Relaxed point defects in Re2Al2SiGe (P4mm)

Each is one defect in a periodic cell, named by the atoms that it adds and removes. Nearby atoms may have rearranged, and its site needn't be the most stable one. Unless it was free, the lattice is the bulk crystal's, which may come from another functional.

One interstitial H atom (Al8Ge4HRe8Si4), relaxed in r2SCAN with the lattice free:
25
Lattice="0 -6.4165 0 -3.247 -3.2083 8.0737 -12.9878 -12.833 16.1474" pbc="T T T"
Si -3.234 -6.435 5.209
Si -3.234 -3.202 5.209
Ge -4.855 -8.027 6.642
Ge -4.837 -4.819 6.638
Re -3.234 -6.43 7.88
Re -3.234 -3.207 7.88
H -6.481 -11.235 8.81
Al -4.876 -8.027 9.294
Al -4.693 -4.819 9.353
Al -6.481 -9.64 10.683
Al -6.481 -6.414 10.683
Re -8.115 -11.235 12.106
Re -8.095 -8.027 12.124
Si -9.728 -12.838 13.291
Si -9.728 -9.633 13.291
Ge -11.371 -14.443 14.711
Ge -11.354 -11.235 14.716
Re -9.728 -12.847 15.963
Re -9.728 -9.624 15.963
Al -11.515 -14.443 17.427
Al -11.332 -11.235 17.368
Al -12.975 -19.179 18.786
Al -12.975 -16.124 18.786
Re -14.607 -17.652 20.198
Re -14.587 -14.443 20.18
